Relaxed crystal structures

GeAs2Te4 (R-3m), relaxed in r2SCAN+rVV10:
{"group": "R-3m", "cell": {"a": 4.06, "c": 37.92}, "sites": [["Ge", "3a", 0, 0, 0], ["Te", "6c", 0, 0, 0.4173], ["Te", "6c", 0, 0, 0.1389], ["As", "6c", 0, 0, 0.2966]]}
